Relaxed structures from a DFT study of these cases:
- MoOF4 adsorbed on a full inhibitor layer of bis(dimethylamino)dimethylsilane (bound by SiMe2(NMe2)2 → SiC6H17N2* + ½ H2; 2.0 per nm²) on bare Mo(110)
- the reaction MoOF4 → MoOF3* + F* at a full inhibitor layer of bis(dimethylamino)dimethylsilane (bound by SiMe2(NMe2)2 → SiC6H17N2* + ½ H2; 2.0 per nm²) on bare Mo(110)
- MoOF4 adsorbed on a full inhibitor layer of bis(dimethylamino)dimethylsilane (bound by SiMe2(NMe2)2 → SiC6H17N2* + ½ H2; 2.0 per nm²), less one molecule per cell, on bare Mo(110)
- the reaction MoOF4 → MoOF3* + F* at a full inhibitor layer of bis(dimethylamino)dimethylsilane (bound by SiMe2(NMe2)2 → SiC6H17N2* + ½ H2; 2.0 per nm²), less one molecule per cell, on bare Mo(110)

They can include metastable forms and reference structures, such as a clean host or a free molecule. Learned potentials proposed many of the starting structures, and made any amorphous part.

A slab (C18H51Mo88N6Si3), relaxed in r2SCAN+rVV10 with the first 44 atoms held:
166
Lattice="12.9631 0 0 -6.1003 11.8623 0 0 0 27.5" pbc="T T F"
Mo 6.482 0 6
Mo 9.15 0.539 6
Mo 11.819 1.078 6
Mo 1.525 1.618 6
Mo 4.194 2.157 6
Mo 6.863 2.696 6
Mo 9.532 3.235 6
Mo -0.762 3.774 6
Mo 1.906 4.314 6
Mo 4.575 4.853 6
Mo 7.244 5.392 6
Mo -3.05 5.931 6
Mo -0.381 6.47 6
Mo 2.288 7.01 6
Mo 4.957 7.549 6
Mo 7.625 8.088 6
Mo -2.669 8.627 6
Mo 0 9.166 6
Mo 2.669 9.706 6
Mo 5.338 10.245 6
Mo -4.957 10.784 6
Mo -2.288 11.323 6
Mo 0 0 8.223
Mo 2.669 0.539 8.223
Mo 5.338 1.078 8.223
Mo 8.007 1.618 8.223
Mo 10.676 2.157 8.223
Mo 0.381 2.696 8.223
Mo 3.05 3.235 8.223
Mo 5.719 3.774 8.223
Mo 8.388 4.314 8.223
Mo -1.906 4.853 8.223
Mo 0.763 5.392 8.223
Mo 3.431 5.931 8.223
Mo 6.1 6.47 8.223
Mo 8.769 7.01 8.223
Mo -1.525 7.549 8.223
Mo 1.144 8.088 8.223
Mo 3.813 8.627 8.223
Mo 6.482 9.166 8.223
Mo -3.813 9.706 8.223
Mo -1.144 10.245 8.223
Mo 1.525 10.784 8.223
Mo 4.194 11.323 8.223
Mo 6.868 2.681 10.449
Mo -0.771 3.773 10.447
Mo -0.381 6.459 10.449
Mo 2.264 7.015 10.426
Mo -4.967 10.787 10.435
Mo 6.477 0.012 10.467
Mo 9.148 0.53 10.469
Mo 11.812 1.072 10.455
Mo 1.527 1.61 10.452
Mo 4.193 2.156 10.455
Mo 9.517 3.231 10.467
Mo 1.909 4.32 10.471
Mo 4.572 4.862 10.461
Mo 7.256 5.408 10.477
Mo -3.043 5.944 10.468
Mo 4.937 7.543 10.478
Mo 7.63 8.098 10.475
Mo -2.675 8.616 10.48
Mo -0.002 9.167 10.459
Mo 2.67 9.717 10.465
Mo 5.353 10.248 10.455
Mo -2.284 11.314 10.461
Mo 0.813 5.346 12.55
Mo 3.823 8.589 12.546
Mo 12.96 0.003 12.577
Mo 2.659 0.552 12.577
Mo 5.316 1.092 12.614
Mo 10.668 2.151 12.588
Mo 0.357 2.675 12.591
Mo 2.997 3.182 12.586
Mo 5.643 3.825 12.56
Mo 8.403 4.347 12.575
Mo -1.915 4.82 12.601
Mo 6.131 6.529 12.626
Mo -1.478 7.482 12.633
Mo 1.176 8.044 12.557
Mo 6.494 9.193 12.593
Mo -3.749 9.706 12.634
Mo -1.132 10.283 12.621
Mo 1.565 10.754 12.643
Mo 4.191 11.364 12.648
Mo 8.001 1.665 12.695
Mo 3.472 5.91 12.692
Mo 8.727 7.035 12.772
C 4.959 5.406 14.403
H 5.42 4.361 14.516
H 5.866 6.071 14.607
C -2.593 9.971 14.607
H 3.961 10.728 14.614
C 2.837 10.866 14.556
H 5.581 2.207 14.715
H -1.494 10.233 14.689
H 5.838 0.421 14.837
H -2.121 5.394 14.941
H 2.51 9.874 14.9
N -1.299 7.358 15.005
N 7.583 1.597 15.087
H 0.811 7.359 15.069
H 7.796 9.46 15.125
C 6.133 1.404 15.246
H 2.986 3.297 15.157
H 7.411 3.69 15.22
H -0.367 5.483 15.216
N 8.725 7.529 15.197
H 3.458 7.984 15.175
H 0.076 8.972 15.24
H -3.059 10.802 15.155
H 11.297 0.586 15.262
H 6.682 8.089 15.277
C -1.326 5.954 15.454
C -0.027 7.923 15.517
Si -2.687 8.375 15.517
H 9.027 3.053 15.58
H 1.308 3.499 15.649
H 9.093 5.482 15.645
C 7.652 8.483 15.598
C 7.959 2.879 15.713
Si 8.488 0.212 15.858
H 7.435 6.015 15.857
C 2.343 3.652 15.977
C 8.477 6.305 15.99
H 11.307 2.153 16.058
H 4.481 9.118 16.094
C 11.144 1.075 16.227
Si 4.281 5.539 16.167
C 3.81 8.252 16.181
H 5.805 1.429 16.293
N 2.612 5.048 16.276
H -1.495 5.87 16.539
H 0.047 7.815 16.608
H 0.413 10.753 16.582
H 7.628 8.608 16.69
N 9.832 0.792 16.769
H 7.712 2.894 16.784
H 2.532 2.992 16.842
N 4.484 7.131 16.783
H 2.932 8.576 16.767
H 11.928 0.725 16.914
H 5.206 3.388 16.947
H 8.646 6.479 17.063
C 1.224 11.272 17.098
C 5.247 4.413 17.316
H 0.813 5.319 17.322
H 6.299 4.682 17.425
C -2.535 8.595 17.38
C 1.888 5.473 17.461
H -1.667 9.221 17.601
H 2.057 6.534 17.652
H 1.787 10.529 17.67
H 6.864 0.098 17.809
H -3.407 9.112 17.787
H -2.416 7.66 17.935
C 9.681 1.369 18.09
H 9.809 2.463 18.076
C 4.967 7.445 18.11
H 5.601 8.341 18.077
H 4.793 4.415 18.312
H 2.179 4.911 18.366
H 8.701 1.15 18.513
H 5.557 6.63 18.523
H 10.44 0.963 18.772
H 4.143 7.661 18.811

A slab (C12F4H34Mo89N4OSi2), relaxed in r2SCAN+rVV10 with the first 44 atoms held:
146
Lattice="12.9631 0 0 -6.1003 11.8623 0 0 0 25" pbc="T T F"
Mo 6.482 0 6
Mo 9.15 0.539 6
Mo 11.819 1.078 6
Mo 1.525 1.618 6
Mo 4.194 2.157 6
Mo 6.863 2.696 6
Mo 9.532 3.235 6
Mo -0.762 3.774 6
Mo 1.906 4.314 6
Mo 4.575 4.853 6
Mo 7.244 5.392 6
Mo -3.05 5.931 6
Mo -0.381 6.47 6
Mo 2.288 7.01 6
Mo 4.957 7.549 6
Mo 7.625 8.088 6
Mo -2.669 8.627 6
Mo 0 9.166 6
Mo 2.669 9.706 6
Mo 5.338 10.245 6
Mo -4.957 10.784 6
Mo -2.288 11.323 6
Mo 0 0 8.223
Mo 2.669 0.539 8.223
Mo 5.338 1.078 8.223
Mo 8.007 1.618 8.223
Mo 10.676 2.157 8.223
Mo 0.381 2.696 8.223
Mo 3.05 3.235 8.223
Mo 5.719 3.774 8.223
Mo 8.388 4.314 8.223
Mo -1.906 4.853 8.223
Mo 0.763 5.392 8.223
Mo 3.431 5.931 8.223
Mo 6.1 6.47 8.223
Mo 8.769 7.01 8.223
Mo -1.525 7.549 8.223
Mo 1.144 8.088 8.223
Mo 3.813 8.627 8.223
Mo 6.482 9.166 8.223
Mo -3.813 9.706 8.223
Mo -1.144 10.245 8.223
Mo 1.525 10.784 8.223
Mo 4.194 11.323 8.223
Mo 4.198 2.159 10.435
Mo 6.904 2.686 10.422
Mo -0.392 6.458 10.442
Mo 2.264 7.022 10.439
Mo 5.362 10.237 10.441
Mo -4.967 10.793 10.444
Mo 6.484 0.012 10.451
Mo 9.174 0.55 10.481
Mo 11.82 1.074 10.46
Mo 1.543 1.627 10.459
Mo 9.531 3.227 10.461
Mo -0.784 3.754 10.464
Mo 1.912 4.327 10.471
Mo 4.57 4.861 10.463
Mo 7.258 5.399 10.482
Mo -3.048 5.934 10.481
Mo 4.934 7.539 10.475
Mo 7.619 8.082 10.495
Mo -2.687 8.621 10.472
Mo -0.004 9.163 10.454
Mo 2.673 9.72 10.452
Mo -2.286 11.315 10.453
Mo 0.733 5.353 12.55
Mo 1.119 8.088 12.541
Mo 0.011 0.004 12.584
Mo 2.7 0.571 12.552
Mo 5.354 1.082 12.582
Mo 0.387 2.692 12.553
Mo 5.684 3.688 12.553
Mo -1.967 4.8 12.586
Mo 3.801 8.645 12.556
Mo 6.499 9.187 12.551
Mo -1.141 10.299 12.609
Mo 1.537 10.734 12.614
Mo 4.166 11.33 12.589
Mo 7.999 1.637 12.653
Mo 3.054 3.208 12.749
Mo 8.378 4.387 12.653
Mo 3.327 5.99 12.659
Mo 8.808 7.137 12.748
Mo -1.487 7.511 12.652
Mo -3.746 9.717 12.651
Mo 10.715 2.118 12.753
Mo 6.055 6.489 12.769
O 6.746 4.782 13.931
C 3.136 10.844 14.546
Mo 4.747 4.898 14.598
C -2.56 10.069 14.596
H -1.464 10.347 14.672
H 2.032 10.621 14.662
F 3.345 3.379 14.821
F 3.007 5.956 14.847
F 5.615 6.727 14.93
H 5.737 11.411 14.895
H -0.014 0.954 14.972
H -2.095 5.508 14.986
N -1.265 7.456 15.012
H 0.854 7.499 15.007
N 10.896 1.465 15.126
N 7.954 1.563 15.11
H 3.589 9.985 15.067
H -3.02 10.905 15.141
H 5.848 1.535 15.249
H 8.728 3.529 15.189
H -0.34 5.58 15.25
N 8.755 7.653 15.198
H 6.738 8.325 15.215
H 7.942 9.636 15.152
H 0.09 9.086 15.278
H 0.491 11.787 15.313
C 12.018 0.521 15.377
Si 9.377 0.558 15.507
C -1.294 6.061 15.489
C 0.016 8.022 15.502
Si -2.652 8.478 15.525
C 6.702 0.959 15.636
C 7.712 8.655 15.578
C 8.037 2.9 15.748
H -0.742 2.999 15.668
H 7.058 3.373 15.739
H 9.082 5.608 15.664
H 10.524 3.463 15.755
C 11.221 2.656 15.947
H 7.436 6.169 15.919
C 8.484 6.441 16.017
F 5.235 4.456 16.444
H 12.17 0.357 16.452
H -1.447 6.001 16.578
H 0.131 7.859 16.582
H 6.669 1.017 16.731
H 7.645 8.746 16.671
H 8.361 2.825 16.795
H 11.217 2.413 17.018
H 8.7 6.626 17.077
C 9.388 0.226 17.354
C -2.489 8.719 17.38
H -1.626 9.356 17.588
H 2.396 11.521 17.63
H 4.147 11.467 17.62
H -3.363 9.231 17.788
H -2.358 7.792 17.942
H 9.418 1.12 17.981

A slab (C12F4H34Mo89N4OSi2), relaxed in r2SCAN+rVV10 with the first 44 atoms held:
146
Lattice="12.9631 0 0 -6.1003 11.8623 0 0 0 25" pbc="T T F"
Mo 6.482 0 6
Mo 9.15 0.539 6
Mo 11.819 1.078 6
Mo 1.525 1.618 6
Mo 4.194 2.157 6
Mo 6.863 2.696 6
Mo 9.532 3.235 6
Mo -0.762 3.774 6
Mo 1.906 4.314 6
Mo 4.575 4.853 6
Mo 7.244 5.392 6
Mo -3.05 5.931 6
Mo -0.381 6.47 6
Mo 2.288 7.01 6
Mo 4.957 7.549 6
Mo 7.625 8.088 6
Mo -2.669 8.627 6
Mo 0 9.166 6
Mo 2.669 9.706 6
Mo 5.338 10.245 6
Mo -4.957 10.784 6
Mo -2.288 11.323 6
Mo 0 0 8.223
Mo 2.669 0.539 8.223
Mo 5.338 1.078 8.223
Mo 8.007 1.618 8.223
Mo 10.676 2.157 8.223
Mo 0.381 2.696 8.223
Mo 3.05 3.235 8.223
Mo 5.719 3.774 8.223
Mo 8.388 4.314 8.223
Mo -1.906 4.853 8.223
Mo 0.763 5.392 8.223
Mo 3.431 5.931 8.223
Mo 6.1 6.47 8.223
Mo 8.769 7.01 8.223
Mo -1.525 7.549 8.223
Mo 1.144 8.088 8.223
Mo 3.813 8.627 8.223
Mo 6.482 9.166 8.223
Mo -3.813 9.706 8.223
Mo -1.144 10.245 8.223
Mo 1.525 10.784 8.223
Mo 4.194 11.323 8.223
Mo 4.211 2.145 10.43
Mo 6.865 2.709 10.442
Mo 4.949 7.553 10.446
Mo 5.357 10.248 10.419
Mo -4.974 10.794 10.433
Mo -2.29 11.305 10.441
Mo 9.16 0.551 10.483
Mo 11.817 1.079 10.473
Mo 1.542 1.623 10.47
Mo 9.52 3.232 10.469
Mo -0.788 3.753 10.468
Mo 1.909 4.324 10.503
Mo 4.57 4.837 10.468
Mo 7.259 5.405 10.452
Mo -3.039 5.934 10.465
Mo -0.381 6.471 10.451
Mo 2.271 7.015 10.461
Mo 7.638 8.094 10.456
Mo -2.672 8.616 10.472
Mo 0.001 9.161 10.458
Mo 2.664 9.719 10.465
Mo 0.386 11.856 10.471
Mo 5.344 1.051 12.518
Mo 6.109 6.487 12.538
Mo 3.878 8.687 12.534
Mo 12.962 0 12.56
Mo 2.672 0.533 12.583
Mo 7.964 1.673 12.637
Mo 0.38 2.681 12.625
Mo 5.702 3.862 12.575
Mo 8.376 4.344 12.58
Mo -1.935 4.824 12.602
Mo 0.713 5.283 12.615
Mo -1.527 7.526 12.639
Mo 6.499 9.195 12.594
Mo -3.755 9.722 12.583
Mo -1.14 10.269 12.633
Mo 1.54 10.685 12.638
Mo 4.14 11.342 12.632
Mo 3.048 3.174 12.707
Mo 3.477 6.012 12.71
Mo 8.696 7.063 12.72
Mo 1.211 8.039 12.653
Mo 10.718 2.132 12.753
O 1.782 6.415 13.936
F 4.485 3.481 14.334
C -2.755 10.132 14.577
C 3.047 11.019 14.608
H 7.575 9.663 14.739
H -1.64 10.278 14.709
H 1.957 10.734 14.715
Mo 2.434 4.589 14.81
H 8.565 3.723 14.948
H -2.65 5.66 14.901
H 6.389 8.302 14.863
N 7.819 1.74 15.019
F 3.963 5.883 14.963
H 5.663 11.592 15.033
H 5.704 1.64 15.104
N 10.78 1.628 15.149
N -1.622 7.491 15.063
N 8.417 7.719 15.097
H 3.538 10.198 15.15
H -3.169 11.006 15.1
H -0.121 1.14 15.174
H 6.511 0.072 15.314
H 6.826 3.577 15.296
H -0.906 5.527 15.261
C 7.335 8.72 15.261
H 0.449 7.335 15.449
C 11.892 0.707 15.513
Si 9.243 0.761 15.512
C 7.808 3.139 15.489
C -1.815 6.087 15.47
Si -2.993 8.547 15.5
H -0.165 8.994 15.479
C 6.569 1.133 15.553
H 7.02 6.231 15.601
H -0.929 3.23 15.703
H 10.319 3.629 15.687
F 0.776 4.772 15.767
C -0.389 7.962 15.752
C 11.036 2.857 15.938
H 8.694 5.756 15.887
C 7.996 6.581 15.951
F 2.796 3.298 16.156
H 7.156 8.958 16.319
H -2.017 5.991 16.549
H 11.95 0.573 16.602
H 6.5 1.276 16.639
H 8.013 3.213 16.568
H -0.5 7.88 16.84
H 10.99 2.65 17.015
H 7.902 6.892 16.999
C 9.149 0.552 17.377
C -2.997 8.783 17.362
H 2.201 11.773 17.63
H -3.924 9.264 17.686
H -2.179 9.438 17.665
H 10.044 0.058 17.762
H 9.03 1.49 17.924
H -2.901 7.848 17.92

A slab (C12F4H34Mo89N4OSi2, net moment 1 μB), relaxed in r2SCAN+rVV10 with the first 44 atoms held:
146
Lattice="12.9631 0 0 -6.1003 11.8623 0 0 0 25" pbc="T T F"
Mo 6.482 0 6
Mo 9.15 0.539 6
Mo 11.819 1.078 6
Mo 1.525 1.618 6
Mo 4.194 2.157 6
Mo 6.863 2.696 6
Mo 9.532 3.235 6
Mo -0.762 3.774 6
Mo 1.906 4.314 6
Mo 4.575 4.853 6
Mo 7.244 5.392 6
Mo -3.05 5.931 6
Mo -0.381 6.47 6
Mo 2.288 7.01 6
Mo 4.957 7.549 6
Mo 7.625 8.088 6
Mo -2.669 8.627 6
Mo 0 9.166 6
Mo 2.669 9.706 6
Mo 5.338 10.245 6
Mo -4.957 10.784 6
Mo -2.288 11.323 6
Mo 0 0 8.223
Mo 2.669 0.539 8.223
Mo 5.338 1.078 8.223
Mo 8.007 1.618 8.223
Mo 10.676 2.157 8.223
Mo 0.381 2.696 8.223
Mo 3.05 3.235 8.223
Mo 5.719 3.774 8.223
Mo 8.388 4.314 8.223
Mo -1.906 4.853 8.223
Mo 0.763 5.392 8.223
Mo 3.431 5.931 8.223
Mo 6.1 6.47 8.223
Mo 8.769 7.01 8.223
Mo -1.525 7.549 8.223
Mo 1.144 8.088 8.223
Mo 3.813 8.627 8.223
Mo 6.482 9.166 8.223
Mo -3.813 9.706 8.223
Mo -1.144 10.245 8.223
Mo 1.525 10.784 8.223
Mo 4.194 11.323 8.223
Mo 6.485 0.013 10.45
Mo 4.196 2.158 10.433
Mo 6.902 2.691 10.425
Mo -0.393 6.458 10.441
Mo 2.267 7.02 10.437
Mo 5.362 10.238 10.441
Mo -4.968 10.792 10.443
Mo 9.173 0.551 10.481
Mo 11.821 1.074 10.461
Mo 1.544 1.626 10.46
Mo 9.533 3.227 10.46
Mo -0.783 3.754 10.464
Mo 1.91 4.326 10.469
Mo 4.572 4.86 10.472
Mo 7.263 5.4 10.481
Mo -3.048 5.934 10.482
Mo 4.937 7.538 10.475
Mo 7.617 8.082 10.496
Mo -2.687 8.621 10.473
Mo -0.003 9.162 10.453
Mo 2.674 9.72 10.452
Mo -2.286 11.313 10.452
Mo 5.686 3.689 12.545
Mo 0.735 5.352 12.548
Mo 1.119 8.09 12.541
Mo 0.01 0.005 12.584
Mo 2.699 0.57 12.552
Mo 5.356 1.082 12.576
Mo 0.389 2.693 12.554
Mo -1.969 4.799 12.587
Mo 3.801 8.644 12.552
Mo 6.498 9.188 12.551
Mo -1.14 10.299 12.609
Mo 1.537 10.734 12.614
Mo 4.165 11.33 12.59
Mo 8.003 1.639 12.653
Mo 8.375 4.388 12.655
Mo 3.314 5.989 12.657
Mo 8.807 7.138 12.746
Mo -1.483 7.512 12.651
Mo -3.743 9.718 12.653
Mo 10.716 2.12 12.752
Mo 3.062 3.207 12.757
Mo 6.054 6.492 12.772
O 6.751 4.775 13.926
C 3.132 10.848 14.548
Mo 4.741 4.908 14.635
C -2.555 10.067 14.597
H -1.459 10.344 14.672
H 2.028 10.624 14.664
F 3.359 3.364 14.839
F 2.991 5.957 14.839
F 5.621 6.743 14.919
H 5.732 11.41 14.895
H -0.016 0.95 14.976
H -2.082 5.504 14.988
N -1.259 7.455 15.011
H 0.86 7.503 15.003
N 10.894 1.464 15.127
N 7.951 1.569 15.109
H 3.586 9.99 15.068
H -3.014 10.903 15.143
H 5.844 1.545 15.239
H 8.727 3.535 15.195
N 8.759 7.654 15.198
H 6.744 8.327 15.225
H 7.947 9.636 15.151
H -0.327 5.582 15.253
H 0.093 9.088 15.276
H 0.485 11.796 15.304
C 12.014 0.518 15.378
Si 9.373 0.562 15.508
C -1.283 6.06 15.491
C 0.022 8.024 15.5
Si -2.647 8.476 15.526
C 6.696 0.968 15.629
C 7.719 8.658 15.582
H -0.742 2.998 15.664
H 7.058 3.38 15.744
H 9.092 5.61 15.667
C 8.035 2.905 15.752
H 10.525 3.462 15.759
C 11.222 2.655 15.947
H 7.441 6.165 15.912
C 8.487 6.441 16.016
H 12.163 0.351 16.454
F 5.243 4.534 16.492
H -1.437 6.001 16.579
H 0.139 7.861 16.578
H 6.658 1.025 16.724
H 7.658 8.751 16.674
H 8.359 2.827 16.799
H 11.223 2.412 17.018
H 8.696 6.628 17.077
C 9.378 0.234 17.356
C -2.482 8.714 17.381
H -1.618 9.349 17.589
H 2.388 11.524 17.629
H 4.139 11.482 17.629
H -3.355 9.227 17.79
H -2.353 7.786 17.942
H 9.398 1.13 17.981

A slab (C12F4H34Mo89N4OSi2), relaxed in r2SCAN+rVV10 with the first 44 atoms held:
146
Lattice="12.9631 0 0 -6.1003 11.8623 0 0 0 25" pbc="T T F"
Mo 6.482 0 6
Mo 9.15 0.539 6
Mo 11.819 1.078 6
Mo 1.525 1.618 6
Mo 4.194 2.157 6
Mo 6.863 2.696 6
Mo 9.532 3.235 6
Mo -0.762 3.774 6
Mo 1.906 4.314 6
Mo 4.575 4.853 6
Mo 7.244 5.392 6
Mo -3.05 5.931 6
Mo -0.381 6.47 6
Mo 2.288 7.01 6
Mo 4.957 7.549 6
Mo 7.625 8.088 6
Mo -2.669 8.627 6
Mo 0 9.166 6
Mo 2.669 9.706 6
Mo 5.338 10.245 6
Mo -4.957 10.784 6
Mo -2.288 11.323 6
Mo 0 0 8.223
Mo 2.669 0.539 8.223
Mo 5.338 1.078 8.223
Mo 8.007 1.618 8.223
Mo 10.676 2.157 8.223
Mo 0.381 2.696 8.223
Mo 3.05 3.235 8.223
Mo 5.719 3.774 8.223
Mo 8.388 4.314 8.223
Mo -1.906 4.853 8.223
Mo 0.763 5.392 8.223
Mo 3.431 5.931 8.223
Mo 6.1 6.47 8.223
Mo 8.769 7.01 8.223
Mo -1.525 7.549 8.223
Mo 1.144 8.088 8.223
Mo 3.813 8.627 8.223
Mo 6.482 9.166 8.223
Mo -3.813 9.706 8.223
Mo -1.144 10.245 8.223
Mo 1.525 10.784 8.223
Mo 4.194 11.323 8.223
Mo 4.191 2.149 10.437
Mo 6.884 2.699 10.437
Mo 2.265 7.025 10.427
Mo 0 9.172 10.444
Mo 5.362 10.241 10.432
Mo -4.967 10.798 10.441
Mo -2.283 11.314 10.447
Mo 6.488 0.008 10.458
Mo 9.169 0.553 10.49
Mo 11.813 1.072 10.464
Mo 1.538 1.627 10.451
Mo 9.518 3.234 10.469
Mo -0.791 3.75 10.452
Mo 1.906 4.327 10.487
Mo 4.572 4.85 10.483
Mo 7.26 5.413 10.492
Mo -3.04 5.933 10.478
Mo -0.378 6.459 10.465
Mo 4.942 7.55 10.456
Mo 7.633 8.093 10.471
Mo -2.671 8.618 10.47
Mo 2.676 9.725 10.453
Mo 0.002 0.009 12.572
Mo 2.703 0.552 12.562
Mo 5.364 1.069 12.576
Mo 7.99 1.654 12.648
Mo 0.385 2.709 12.556
Mo 5.664 3.683 12.563
Mo -1.964 4.818 12.581
Mo 0.708 5.308 12.576
Mo 1.212 8.091 12.566
Mo 3.874 8.655 12.551
Mo 6.509 9.173 12.565
Mo -3.757 9.728 12.628
Mo -1.136 10.284 12.605
Mo 1.554 10.683 12.63
Mo 4.165 11.336 12.609
Mo 8.345 4.407 12.656
Mo 3.46 5.952 12.718
Mo 6.123 6.503 12.678
Mo 8.816 7.144 12.746
Mo -1.487 7.538 12.662
Mo 10.711 2.143 12.759
Mo 3.051 3.148 12.751
O 6.578 4.918 13.924
F 1.666 6.481 14.057
C -2.653 10.152 14.569
H -1.553 10.411 14.65
C 3.121 10.916 14.58
Mo 4.592 5.042 14.688
H 2.027 10.657 14.694
F 3.409 3.272 14.785
H 6.652 8.211 15.048
H 5.723 11.515 14.969
H -0.054 1.068 15.05
N 7.896 1.608 15.094
N 10.848 1.555 15.138
H -1.976 5.603 15.057
N -1.294 7.606 15.101
N 8.708 7.657 15.139
H 7.793 9.592 15.095
H 3.603 10.073 15.096
H -3.105 10.997 15.108
H 5.788 1.526 15.186
H 8.631 3.59 15.162
H 0.472 11.801 15.299
C 11.977 0.632 15.44
H 0.793 7.768 15.433
H -0.049 9.319 15.405
Si 9.337 0.637 15.52
H -0.261 5.806 15.453
Si -2.754 8.565 15.514
C 7.587 8.586 15.477
C 6.65 0.981 15.603
H 6.934 3.414 15.584
H 9.165 5.643 15.616
C -1.26 6.217 15.608
F 5.486 6.553 15.553
C 7.918 2.96 15.693
H -0.828 3.125 15.674
H 10.433 3.564 15.702
C -0.12 8.281 15.727
H 7.474 6.104 15.841
C 11.134 2.772 15.937
F 3.291 5.346 16.04
C 8.503 6.432 15.958
H 12.095 0.491 16.523
H 7.436 8.636 16.563
H 6.591 1.056 16.697
H -1.492 6.168 16.683
H 8.171 2.927 16.762
H -0.192 8.236 16.82
H 11.107 2.558 17.013
H 8.688 6.636 17.021
C 9.323 0.353 17.376
C -2.736 8.863 17.371
H -1.976 9.608 17.617
H -3.693 9.266 17.707
H 2.333 11.643 17.65
H 4.083 11.612 17.676
H 9.33 1.263 17.979
H -2.528 7.971 17.966
